Relaxed structures: Pm-3m ScPt(110) on P212121 BaSiO3(001)

7 cells of ScPt(110) on 4 of BaSiO3(001), with [1-10] along [100]; the film is strained by −1.6% and −2.9% in the plane and +2.5% along its normal. The learned potential PET-MAD placed the film on the substrate, for up to three pairs of terminations. DFT then relaxed up to 6 Å on each side of the interface, with the rest of the substrate held and the rest of the film rigid, and the same atoms of each slab alone.

The interface (24 Ba, 72 O, 35 Pt, 35 Sc and 24 Si atoms), relaxed in r2SCAN+rVV10:
190
Lattice="4.5694 0 0 0 22.3061 0 0 0 43.2" pbc="T T F"
O 3.473 2.272 7.418
O 3.473 7.848 7.418
O 3.473 13.425 7.418
O 3.473 19.001 7.418
Ba 1.258 3.793 7.709
Ba 1.258 9.37 7.709
Ba 1.258 14.946 7.709
Ba 1.258 20.523 7.709
O 3.467 5.154 8.206
O 3.467 10.731 8.206
O 3.467 16.308 8.206
O 3.467 21.884 8.206
Si 3.771 1.128 8.475
Si 3.771 6.704 8.475
Si 3.771 12.281 8.475
Si 3.771 17.857 8.475
O 0.84 1.173 8.856
O 0.84 6.749 8.856
O 0.84 12.326 8.856
O 0.84 17.902 8.856
O 3.126 1.515 9.985
O 3.126 7.092 9.985
O 3.126 12.668 9.985
O 3.126 18.245 9.985
Si 1.502 1.656 10.303
Si 1.502 7.233 10.303
Si 1.502 12.809 10.303
Si 1.502 18.386 10.303
O 1.205 3.227 10.493
O 1.205 8.803 10.493
O 1.205 14.38 10.493
O 1.205 19.956 10.493
Ba 3.545 4.535 11.159
Ba 3.545 10.111 11.159
Ba 3.545 15.688 11.159
Ba 3.545 21.264 11.159
O 1.159 0.664 11.508
O 1.159 6.241 11.508
O 1.159 11.817 11.508
O 1.159 17.394 11.508
O 3.412 3.43 13.542
O 3.412 9.006 13.542
O 3.412 14.583 13.542
O 3.412 20.159 13.542
Ba 1.054 1.756 13.866
Ba 1.054 7.333 13.866
Ba 1.054 12.909 13.866
Ba 1.054 18.486 13.866
O 3.398 0.448 14.453
O 3.398 6.024 14.453
O 3.398 11.601 14.453
O 3.398 17.177 14.453
Si 3.098 4.471 14.716
Si 3.098 10.048 14.716
Si 3.098 15.624 14.716
Si 3.098 21.201 14.716
O 1.476 4.358 15.085
O 1.476 9.934 15.085
O 1.476 15.511 15.085
O 1.476 21.087 15.085
O 3.761 4.007 16.174
O 3.761 9.584 16.174
O 3.761 15.16 16.174
O 3.761 20.737 16.174
Si 0.814 3.893 16.543
Si 0.814 9.47 16.543
Si 0.814 15.046 16.543
Si 0.814 20.623 16.543
O 1.114 2.341 16.806
O 1.114 7.917 16.806
O 1.114 13.494 16.806
O 1.114 19.07 16.806
Ba 3.339 1.032 17.394
Ba 3.339 6.609 17.394
Ba 3.339 12.185 17.394
Ba 3.339 17.762 17.394
O 1.127 4.935 17.717
O 1.127 10.512 17.717
O 1.127 16.088 17.717
O 1.127 21.665 17.717
O 3.497 7.639 19.747
O 3.42 2.05 19.839
O 3.615 13.362 19.804
O 3.465 18.952 19.909
Ba 1.24 3.763 20.016
Ba 1.214 9.294 19.981
O 3.396 10.696 20.029
Ba 1.305 14.898 19.982
Ba 1.26 20.536 20.088
O 3.461 5.026 20.522
O 3.538 16.332 20.575
Si 3.788 12.064 20.732
Si 3.789 6.556 20.88
O 3.515 21.862 20.871
Si 3.756 17.841 21.043
Si 3.728 1.132 21.119
O 0.79 11.841 21.234
O 0.839 6.573 21.271
O 0.73 1.435 21.574
O 0.754 18.08 21.555
O 3.086 12.3 22.225
O 3.123 6.97 22.341
O 3.009 1.626 22.532
O 1.212 14.126 22.482
O 3.036 18.129 22.52
Si 1.483 12.559 22.56
Si 1.508 7.156 22.694
O 1.222 8.724 22.802
Si 1.453 1.513 23.089
Si 1.472 18.008 23.07
Ba 3.542 15.202 23.327
Ba 3.502 4.4 23.504
Ba 3.507 20.841 23.534
Ba 3.571 9.909 23.581
O 1.154 2.908 23.845
O 1.202 0.141 23.888
O 1.167 6.128 23.879
O 1.139 11.83 23.938
O 1.22 16.644 23.867
O 1.177 19.352 23.904
Sc 1.175 12.643 25.904
Sc 1.177 6.367 25.968
Sc 1.201 16.014 26.045
Sc 1.184 0.041 26.073
Sc 1.176 3.129 26.081
Sc 1.178 19.153 26.073
Pt 3.474 14.322 26.362
Pt 3.463 1.586 26.495
Pt 3.463 4.742 26.487
Pt 3.47 7.975 26.458
Sc 1.193 9.516 26.464
Pt 3.473 17.577 26.493
Pt 3.468 20.75 26.526
Pt 3.47 11.092 26.558
Pt 1.183 14.356 28.5
Pt 1.173 1.589 28.577
Sc 3.46 3.169 28.642
Pt 1.177 4.759 28.581
Sc 3.462 6.347 28.613
Pt 1.179 7.894 28.619
Pt 1.183 11.209 28.647
Sc 3.466 12.789 28.595
Sc 3.469 15.926 28.584
Pt 1.181 17.516 28.572
Pt 1.181 20.71 28.597
Sc 3.462 0.01 28.657
Sc 3.468 9.54 28.709
Sc 3.464 19.107 28.65
Pt 3.46 1.586 30.974
Sc 1.175 3.18 30.974
Pt 3.46 4.773 30.974
Sc 1.175 6.366 30.974
Pt 3.46 7.959 30.974
Sc 1.175 9.553 30.974
Pt 3.46 11.146 30.974
Sc 1.175 12.739 30.974
Pt 3.46 14.333 30.974
Sc 1.175 15.926 30.974
Pt 3.46 17.519 30.974
Sc 1.175 19.113 30.974
Pt 3.46 20.706 30.974
Sc 1.175 22.299 30.974
Sc 3.457 3.179 33.305
Sc 3.457 6.366 33.305
Sc 3.457 9.552 33.305
Sc 3.457 12.739 33.305
Sc 3.457 15.925 33.305
Sc 3.457 19.112 33.305
Sc 3.457 22.299 33.305
Pt 1.17 1.587 33.369
Pt 1.17 4.773 33.369
Pt 1.17 7.96 33.369
Pt 1.17 11.146 33.369
Pt 1.17 14.333 33.369
Pt 1.17 17.52 33.369
Pt 1.17 20.706 33.369
Pt 3.45 1.587 35.451
Pt 3.45 4.773 35.451
Pt 3.45 7.96 35.451
Pt 3.45 11.146 35.451
Pt 3.45 14.333 35.451
Pt 3.45 17.52 35.451
Pt 3.45 20.706 35.451
Sc 1.17 3.182 35.732
Sc 1.17 6.368 35.732
Sc 1.17 9.555 35.732
Sc 1.17 12.742 35.732
Sc 1.17 15.928 35.732
Sc 1.17 19.115 35.732
Sc 1.17 22.301 35.732

The strained slab of Pm-3m ScPt(110) alone (35 Pt and 35 Sc atoms), relaxed in r2SCAN+rVV10:
70
Lattice="4.5694 0 0 0 22.3061 0 0 0 23.04" pbc="T T F"
Sc 1.187 3.164 6.742
Sc 1.187 6.351 6.743
Sc 1.187 9.537 6.743
Sc 1.187 12.724 6.743
Sc 1.187 15.911 6.742
Sc 1.187 19.097 6.743
Sc 1.187 22.284 6.743
Pt 3.471 1.57 7.018
Pt 3.471 4.757 7.018
Pt 3.471 7.944 7.018
Pt 3.471 11.13 7.019
Pt 3.471 14.317 7.018
Pt 3.471 17.503 7.018
Pt 3.471 20.69 7.018
Pt 1.187 1.571 9.108
Pt 1.187 4.757 9.108
Pt 1.187 7.943 9.109
Pt 1.187 11.131 9.111
Pt 1.187 14.318 9.107
Pt 1.187 17.503 9.109
Pt 1.187 20.69 9.109
Sc 3.472 3.164 9.18
Sc 3.472 6.35 9.18
Sc 3.472 9.537 9.18
Sc 3.472 12.724 9.18
Sc 3.472 15.91 9.18
Sc 3.472 19.096 9.18
Sc 3.472 22.283 9.18
Pt 3.469 1.571 11.524
Sc 1.185 3.164 11.524
Pt 3.469 4.757 11.524
Sc 1.185 6.35 11.524
Pt 3.469 7.944 11.524
Sc 1.185 9.537 11.524
Pt 3.469 11.13 11.524
Sc 1.185 12.724 11.524
Pt 3.469 14.317 11.524
Sc 1.185 15.91 11.524
Pt 3.469 17.503 11.524
Sc 1.185 19.097 11.524
Pt 3.469 20.69 11.524
Sc 1.185 22.283 11.524
Pt 1.179 1.571 13.919
Sc 3.466 3.163 13.855
Pt 1.179 4.758 13.919
Sc 3.466 6.35 13.855
Pt 1.179 7.944 13.919
Sc 3.466 9.537 13.855
Pt 1.179 11.131 13.919
Sc 3.466 12.723 13.855
Pt 1.179 14.317 13.919
Sc 3.466 15.91 13.855
Pt 1.179 17.504 13.919
Sc 3.466 19.096 13.855
Pt 1.179 20.691 13.919
Sc 3.466 22.283 13.855
Pt 3.459 1.571 16
Pt 3.459 4.758 16
Pt 3.459 7.944 16
Pt 3.459 11.131 16
Pt 3.459 14.317 16
Pt 3.459 17.504 16
Pt 3.459 20.691 16
Sc 1.179 3.166 16.281
Sc 1.179 6.353 16.281
Sc 1.179 9.539 16.281
Sc 1.179 12.726 16.281
Sc 1.179 15.912 16.281
Sc 1.179 19.099 16.281
Sc 1.179 22.285 16.281
